Relaxed crystal structures

Sr2(C2HO4)2(C2O4)·2H2O (P21/c), relaxed in r2SCAN:
{"group": "P2_1/c", "cell": {"a": 5.742, "b": 16.941, "c": 7.976, "beta": 127.84}, "sites": [["Sr", "4e", 0.1439, 0.0819, 0.3801], ["H", "4e", 0.1759, 0.6032, 0.8693], ["H", "4e", 0.2477, 0.5686, 0.7185], ["H", "4e", 0.3548, 0.7466, 0.3509], ["C", "4e", 0.0588, 0.2374, 0.6373], ["C", "4e", 0.3178, 0.222, 0.1588], ["C", "4e", 0.4901, 0.5181, 0.5849], ["O", "4e", 0.0082, 0.1672, 0.581], ["O", "4e", 0.0748, 0.7195, 0.318], ["O", "4e", 0.2578, 0.5552, 0.5162], ["O", "4e", 0.2881, 0.5629, 0.858], ["O", "4e", 0.2946, 0.0077, 0.7236], ["O", "4e", 0.3726, 0.1523, 0.203], ["O", "4e", 0.4638, 0.2291, 0.6265]]}

Bi(HCO2)3 (R3m), relaxed in r2SCAN:
{"group": "R3m", "cell": {"a": 10.528, "c": 4.114}, "sites": [["Bi", "3a", 0, 0, 0], ["H", "9b", 0.1581, 0.8419, 0.4819], ["C", "9b", 0.1796, 0.8204, 0.2334], ["O", "9b", 0.1364, 0.8636, 0.9974], ["O", "9b", 0.2488, 0.7512, 0.2009]]}

PbCO3 (R3m), relaxed in PBEsol:
{"group": "R3m", "cell": {"a": 5.175, "c": 8.439}, "sites": [["Pb", "3a", 0, 0, 0], ["C", "3a", 0, 0, 0.4491], ["O", "9b", 0.1441, 0.8559, 0.4441]]}

SnCO3 (R3m), relaxed in r2SCAN:
{"group": "R3m", "cell": {"a": 5.186, "c": 8.478}, "sites": [["Sn", "3a", 0, 0, 0], ["C", "3a", 0, 0, 0.4922], ["O", "9b", 0.1434, 0.8566, 0.4868]]}

Pb3Sn(CO3)4 (R3m), relaxed in r2SCAN:
{"group": "R3m", "cell": {"a": 10.45, "c": 8.405}, "sites": [["Sn", "3a", 0, 0, 0.97], ["Pb", "9b", 0.4947, 0.5053, -0.0048], ["C", "3a", 0, 0, 0.4444], ["C", "9b", 0.4955, 0.5045, 0.4531], ["O", "9b", 0.9289, 0.0711, 0.4398], ["O", "9b", 0.4235, 0.5765, 0.4511], ["O", "18c", 0.4228, 0.0597, 0.4464]]}

Pb4Sn(CO3)5 (P1), relaxed in r2SCAN:
{"group": "P1", "cell": {"a": 6.35, "b": 6.652, "c": 8.434, "alpha": 107.65, "beta": 82.57, "gamma": 80.92}, "sites": [["Sn", "1a", 0.965, 0.994, 0.012], ["Pb", "1a", 0.1836, 0.1939, 0.6082], ["Pb", "1a", 0.3783, 0.4029, 0.2059], ["Pb", "1a", 0.5779, 0.6007, 0.8038], ["Pb", "1a", 0.7877, 0.7953, 0.4092], ["C", "1a", 0.5336, 0.0891, 0.828], ["C", "1a", 0.7318, 0.2842, 0.4204], ["C", "1a", 0.9259, 0.5084, 0.0233], ["C", "1a", 0.121, 0.6825, 0.6229], ["C", "1a", 0.3284, 0.8861, 0.2294], ["O", "1a", 0.6222, 0.0335, 0.9425], ["O", "1a", 0.8045, 0.2264, 0.5387], ["O", "1a", 0.001, 0.4567, 0.1428], ["O", "1a", 0.2049, 0.6239, 0.7367], ["O", "1a", 0.4047, 0.8191, 0.3437], ["O", "1a", 0.5233, 0.9433, 0.6901], ["O", "1a", 0.7372, 0.1406, 0.2758], ["O", "1a", 0.9145, 0.366, 0.8853], ["O", "1a", 0.111, 0.5381, 0.483], ["O", "1a", 0.3224, 0.7469, 0.0864], ["O", "1a", 0.4393, 0.286, 0.8589], ["O", "1a", 0.6349, 0.4806, 0.4506], ["O", "1a", 0.839, 0.7101, 0.0504], ["O", "1a", 0.0296, 0.8805, 0.6521], ["O", "1a", 0.2434, 0.0865, 0.2657]]}

Pb6Sn(CO3)7 (R3), relaxed in r2SCAN:
{"group": "R3", "cell": {"a": 13.782, "c": 8.405}, "sites": [["Sn", "3a", 0, 0, 0.974], ["Pb", "9b", 0.2864, 0.8537, -0.0094], ["Pb", "9b", 0.7156, 0.1397, -0.0066], ["C", "3a", 0, 0, 0.4424], ["C", "9b", 0.2873, 0.8546, 0.4485], ["C", "9b", 0.715, 0.1406, 0.4426], ["O", "9b", 0.0194, 0.9178, 0.4381], ["O", "9b", 0.3084, 0.7728, 0.4493], ["O", "9b", 0.3682, 0.956, 0.4395], ["O", "9b", 0.1851, 0.8328, 0.4415], ["O", "9b", 0.7343, 0.058, 0.4339], ["O", "9b", 0.7973, 0.2415, 0.4404], ["O", "9b", 0.6128, 0.1197, 0.4387]]}

Pb5Sn(CO3)6 (Cm), relaxed in r2SCAN:
{"group": "Cm", "cell": {"a": 9.031, "b": 15.619, "c": 6.349, "beta": 118.09}, "sites": [["Sn", "2a", 0.988, 0, 0.964], ["Pb", "4b", 0.0074, 0.3334, -0.0037], ["Pb", "2a", 0.4879, 0, 0.4853], ["Pb", "4b", 0.5084, 0.3322, 0.4881], ["C", "2a", 0.2243, 0, 0.6735], ["C", "4b", 0.2335, 0.336, 0.673], ["C", "2a", 0.7258, 0, 0.1737], ["C", "4b", 0.7323, 0.3306, 0.1677], ["O", "2a", 0.0824, 0, 0.6769], ["O", "4b", 0.0867, 0.3354, 0.6587], ["O", "2a", 0.5791, 0, 0.1621], ["O", "4b", 0.5884, 0.3289, 0.163], ["O", "4b", 0.2911, 0.0713, 0.6607], ["O", "4b", 0.3059, 0.4083, 0.6798], ["O", "4b", 0.3015, 0.2656, 0.6578], ["O", "4b", 0.7944, 0.0716, 0.1685], ["O", "4b", 0.8023, 0.4017, 0.1644], ["O", "4b", 0.8003, 0.2594, 0.154]]}

Pb6Sn(CO3)7 (P1), no spin, relaxed in r2SCAN:
{"group": "P1", "cell": {"a": 6.356, "b": 8.437, "c": 9.022, "alpha": 100.28, "beta": 76.21, "gamma": 97.37}, "sites": [["Sn", "1a", 0.968, 0.989, 0.004], ["Pb", "1a", 0.4099, 0.1433, 0.2898], ["Pb", "1a", 0.8461, 0.2857, 0.5749], ["Pb", "1a", 0.274, 0.4216, 0.865], ["Pb", "1a", 0.7057, 0.566, 0.1509], ["Pb", "1a", 0.132, 0.7149, 0.4308], ["Pb", "1a", 0.5529, 0.8552, 0.7165], ["C", "1a", 0.5775, 0.1871, 0.9396], ["C", "1a", -0.0078, 0.3385, 0.2305], ["C", "1a", 0.4214, 0.4751, 0.5126], ["C", "1a", 0.8584, 0.6271, 0.801], ["C", "1a", 0.2871, 0.7573, 0.0826], ["C", "1a", 0.7163, 0.9094, 0.363], ["C", "1a", 0.1358, 0.0491, 0.6507], ["O", "1a", 0.6409, 0.0638, 0.979], ["O", "1a", 0.0498, 0.2176, 0.275], ["O", "1a", 0.4752, 0.35, 0.5535], ["O", "1a", 0.9086, 0.5025, 0.844], ["O", "1a", 0.3378, 0.6308, 0.1243], ["O", "1a", 0.7646, 0.7833, 0.4054], ["O", "1a", 0.1944, 0.9245, 0.6891], ["O", "1a", 0.5656, 0.1841, 0.799], ["O", "1a", -0.0123, 0.3362, 0.0884], ["O", "1a", 0.4156, 0.4731, 0.3702], ["O", "1a", 0.8452, 0.6236, 0.6607], ["O", "1a", 0.285, 0.7556, 0.9402], ["O", "1a", 0.7197, 0.9088, 0.2188], ["O", "1a", 0.1248, 0.0467, 0.509], ["O", "1a", 0.5078, 0.3051, 0.0438], ["O", "1a", 0.9187, 0.4586, 0.3325], ["O", "1a", 0.3555, 0.5957, 0.615], ["O", "1a", 0.7998, 0.7518, 0.9033], ["O", "1a", 0.2213, 0.8768, 0.1866], ["O", "1a", 0.6448, 0.0287, 0.4646], ["O", "1a", 0.0698, 0.1693, 0.7532]]}

Pb6Sn(CO3)7 (P63), relaxed in r2SCAN:
{"group": "P6_3", "cell": {"a": 13.654, "c": 5.845}, "sites": [["Sn", "2b", "1/3", "2/3", 0.96], ["Pb", "6c", 0.6186, 0.5248, -0.0157], ["Pb", "6c", 0.0483, 0.81, -0.0096], ["C", "2a", 0, 0, 0.1692], ["C", "6c", 0.2849, 0.8598, 0.1684], ["C", "6c", 0.7132, 0.1448, 0.1746], ["O", "6c", 0.1034, 0.0223, 0.1641], ["O", "6c", 0.2643, 0.9425, 0.1585], ["O", "6c", 0.2021, 0.7574, 0.1662], ["O", "6c", 0.388, 0.8813, 0.1646], ["O", "6c", 0.6923, 0.2276, 0.1761], ["O", "6c", 0.6306, 0.0424, 0.1635], ["O", "6c", 0.8157, 0.1656, 0.1676]]}
